Relaxed point defects in NiSi (Pnma)

Each is one defect in a periodic cell, named by the atoms that it adds and removes. Nearby atoms may have rearranged, and its site needn't be the most stable one. Unless it was free, the lattice is the bulk crystal's, which may come from another functional.

One interstitial He atom (HeNi32Si32), relaxed in r2SCAN with the lattice free:
65
Lattice="5.0765 6.7913 5.5609 5.0838 6.7913 -5.5676 -5.0838 6.7913 5.5676" pbc="T T T"
Ni 5.106 7.628 -4.529
Si 4.157 5.93 -3.279
Si 4.167 9.319 -3.273
Ni 2.488 5.93 -1.738
Ni 2.496 9.291 -1.731
Ni 5.022 9.322 -1.071
Si 3.434 7.615 -0.474
Si 3.434 11 -0.475
Si 6.695 9.339 0.446
Si 1.611 2.536 0.472
Si 1.614 5.93 0.468
Si 1.611 9.323 0.472
Si 1.609 12.721 0.487
Si 6.69 12.721 0.468
Ni 0.019 4.242 1.046
Ni 0.019 7.618 1.046
Ni 5.097 7.648 1.043
Ni 0.022 11.023 1.038
Ni 5.109 11.013 1.039
Ni 5.109 14.429 1.039
Ni 2.546 4.227 1.724
Ni 2.546 7.633 1.724
Ni 2.563 11.018 1.722
Ni 7.647 11.025 1.71
Ni 2.563 14.424 1.722
Ni 7.647 14.417 1.71
Si -0.974 5.93 2.288
Si 4.079 5.93 2.288
Si -0.917 9.332 2.295
Si 4.147 9.327 2.296
Si 4.173 12.721 2.267
Si 4.147 16.115 2.296
Si 0.867 4.236 3.246
Si 0.867 7.623 3.246
Si 0.886 11.02 3.243
Si 5.971 11.035 3.235
Si 0.886 14.422 3.243
Si 5.971 14.407 3.235
Ni 2.454 5.93 3.834
Ni 2.472 9.319 3.818
Ni -2.588 9.359 3.836
Ni 2.495 12.721 3.768
Ni 2.472 16.123 3.818
Ni -2.557 5.93 3.923
Ni -0.063 5.93 4.507
Ni -0.062 9.329 4.497
Ni 5.007 9.377 4.52
Ni -0.067 12.721 4.487
Ni 5.024 12.721 4.489
Ni 5.007 16.066 4.52
Si 3.432 7.625 5.068
Si -1.649 7.651 5.093
Si -1.649 11.036 5.094
Si 3.426 11.023 5.059
Si 3.426 14.42 5.059
Si 3.432 17.817 5.068
Si 1.681 12.721 5.888
Si 1.612 9.312 6.014
Ni 0.014 11.003 6.611
Ni 2.572 10.959 7.263
Ni 2.572 14.484 7.263
He 1.194 12.721 7.849
Si 0.878 10.918 8.875
Si 0.878 14.524 8.875
Ni -0.059 12.721 10.062

One interstitial B atom (BNi32Si32), relaxed in r2SCAN with the lattice free:
65
Lattice="5.1317 6.734 5.5568 5.1205 6.7339 -5.5464 -5.1205 6.734 5.5463" pbc="T T T"
Ni 5.184 7.599 -4.5
Si 4.217 9.287 -3.257
Si 4.235 5.907 -3.244
Ni 2.54 5.916 -1.751
Ni 2.54 9.279 -1.722
Ni 5.139 9.359 -1.044
Si 3.502 7.6 -0.482
Si 3.429 10.956 -0.442
B 6.693 10.956 -0.445
Si 1.668 2.542 0.433
Si 1.668 5.902 0.433
Si 1.683 9.253 0.486
Si 1.683 12.659 0.486
Si 6.753 9.124 0.577
Si 6.753 12.788 0.577
Ni 0.031 4.222 0.961
Ni 0.063 7.579 1.046
Ni 5.199 10.956 1.024
Ni 5.155 7.553 1.057
Ni 0.085 10.956 1.08
Ni 5.155 14.359 1.057
Ni 2.642 4.222 1.691
Ni 2.614 7.558 1.734
Ni 2.627 10.956 1.744
Ni 7.726 10.956 1.688
Ni 2.614 14.354 1.734
Ni 7.77 14.368 1.763
Si -0.904 5.891 2.289
Si 4.226 5.885 2.34
Si -0.885 9.271 2.302
Si 4.22 9.258 2.303
Si 4.22 12.654 2.302
Si 4.226 16.027 2.34
Si 0.875 4.222 3.042
Si 0.935 7.564 3.252
Si 0.943 10.956 3.267
Si 6.067 10.956 3.254
Si 0.935 14.348 3.252
Si 6.06 14.328 3.253
Ni -2.58 5.9 3.824
Ni -2.581 9.262 3.795
Ni 2.534 9.253 3.817
Ni 2.534 12.659 3.817
Ni 2.518 5.818 3.861
Ni 2.518 16.095 3.861
Ni 0.019 5.819 4.503
Ni -0.026 9.264 4.496
Ni 5.102 9.267 4.489
Ni -0.026 12.648 4.496
Ni 5.102 12.645 4.489
Ni 5.116 15.978 4.529
Si -1.62 10.956 5.05
Si 3.468 10.956 5.045
Si -1.619 7.578 5.065
Si 3.493 7.579 5.083
Si 3.493 14.334 5.083
Si 3.689 17.69 5.059
Si 1.664 9.284 6.006
Si 1.664 12.628 6.006
Ni 0.059 10.956 6.598
Ni 2.61 10.956 7.271
Ni 2.65 14.278 7.31
Si 0.94 10.956 8.804
Si 0.94 14.318 8.799
Ni -0.005 12.668 10.075

One interstitial Be atom (BeNi32Si32), relaxed in r2SCAN with the lattice free:
65
Lattice="-5.1173 -6.7565 5.5538 -5.1172 6.7565 5.5537 -10.2392 0 -0.0044" pbc="T T T"
Ni -10.225 0.791 1.066
Ni -5.068 0.838 1.057
Ni -2.522 0.813 1.744
Ni -7.612 0.783 1.768
Si -11.154 -0.868 2.347
Si -6.032 -0.857 2.298
Si -11.16 2.503 2.316
Si -6.026 2.536 2.305
Si -4.272 -2.534 3.035
Si -9.317 -2.534 3.268
Si -9.315 0.839 3.262
Si -4.204 0.828 3.259
Ni -7.703 -4.213 3.844
Ni -7.703 -0.856 3.844
Ni -12.844 2.512 3.828
Ni -7.712 2.525 3.81
Ni -12.849 -4.173 3.86
Ni -12.849 -0.896 3.86
Ni -10.251 -4.253 4.535
Ni -5.129 -4.175 4.514
Ni -5.129 -0.893 4.514
Ni -10.251 -0.816 4.535
Ni -10.278 2.525 4.503
Ni -5.162 2.529 4.507
Si -11.91 4.222 5.048
Si -11.882 -5.904 5.094
Si -6.753 -5.909 5.081
Be -13.865 -2.534 5.086
Si -11.679 -2.534 5.053
Si -6.792 -2.534 5.119
Si -11.882 0.835 5.094
Si -6.753 0.84 5.081
Si -6.754 4.222 5.064
Si -13.714 2.549 6.016
Si -8.583 2.534 6.003
Si -13.714 5.895 6.016
Si -8.583 5.911 6.003
Si -8.562 -4.241 6.053
Si -8.562 -0.828 6.053
Si -13.75 -4.39 6.151
Si -13.75 -0.679 6.151
Ni -10.22 4.222 6.523
Ni -15.341 -2.534 6.643
Ni -10.154 -2.534 6.643
Ni -10.185 0.849 6.61
Ni -15.342 0.897 6.62
Ni -15.319 4.222 6.613
Ni -12.785 -2.534 7.237
Ni -7.611 4.222 7.25
Ni -7.625 -2.534 7.309
Ni -12.73 0.905 7.322
Ni -7.639 0.874 7.298
Ni -12.769 4.222 7.278
Si -16.277 -0.815 7.869
Si -11.143 -0.848 7.859
Si -11.15 2.544 7.851
Si -16.271 2.556 7.901
Si -14.433 -2.534 8.822
Si -9.308 -2.534 8.832
Si -14.432 0.848 8.816
Si -9.321 0.86 8.813
Ni -17.961 -0.824 9.381
Ni -12.829 -0.837 9.364
Ni -15.396 -0.837 10.057
Ni -10.279 -0.842 10.061

One interstitial O atom (Ni32OSi32), relaxed in r2SCAN with the lattice free:
65
Lattice="5.0517 6.8621 5.5472 10.1189 0 -0.0141 -5.0517 6.8621 -5.5472" pbc="T T T"
Ni 0.065 7.704 -4.516
Ni 5.151 7.726 -4.502
Ni -2.468 7.695 -3.848
Ni 2.604 7.753 -3.807
Si -0.872 5.99 -3.278
Si 4.174 6 -3.298
Si -0.877 9.365 -3.292
Si 4.186 9.408 -3.252
Si 0.956 4.288 -2.337
Si 5.976 4.288 -2.329
Si 0.919 7.722 -2.296
Si 5.976 7.68 -2.311
O 7.349 11.15 -2.061
Ni 2.51 2.563 -1.763
Ni 2.51 6.013 -1.763
Ni 7.579 2.621 -1.74
Ni 7.579 5.955 -1.74
Ni 2.488 9.445 -1.729
Ni 7.623 9.115 -1.631
Ni 0.003 2.602 -1.067
Ni 5.035 2.586 -1.081
Ni 0.003 5.974 -1.067
Ni 5.035 5.99 -1.081
Ni -0.044 9.451 -1.074
Ni 5.006 9.368 -1.03
Si 3.469 4.288 -0.573
Si 8.494 11.15 -0.565
Si 3.427 0.866 -0.498
Si 8.531 4.288 -0.462
Si 3.427 7.71 -0.498
Si 3.43 11.15 -0.473
Si 8.549 0.986 -0.431
Si 8.549 7.59 -0.431
Si 1.665 2.554 0.463
Si 6.688 2.588 0.48
Si 1.665 6.022 0.463
Si 6.688 5.988 0.48
Si 1.633 9.446 0.465
Si 6.713 9.375 0.491
Si 1.633 12.854 0.465
Si 6.713 12.925 0.491
Ni 5.124 4.288 1.044
Ni 5.117 7.734 1.032
Ni 10.203 7.712 1.045
Ni 5.144 11.15 1.007
Ni 10.16 11.15 1.02
Ni 10.222 4.288 1.082
Ni 2.675 4.288 1.503
Ni 7.643 11.15 1.63
Ni 7.653 4.288 1.729
Ni 2.584 7.743 1.699
Ni 7.656 7.686 1.74
Ni 2.595 11.15 1.714
Si 9.226 9.438 2.249
Si 9.238 6.03 2.295
Si 4.175 6.073 2.255
Si 4.18 9.449 2.269
Si 5.944 4.288 3.233
Si 11.028 7.759 3.236
Si 10.722 4.288 3.332
Si 5.97 7.717 3.251
Ni 7.54 5.993 3.818
Ni 12.674 6.323 3.916
Ni 5.007 5.987 4.473
Ni 10.058 6.07 4.518
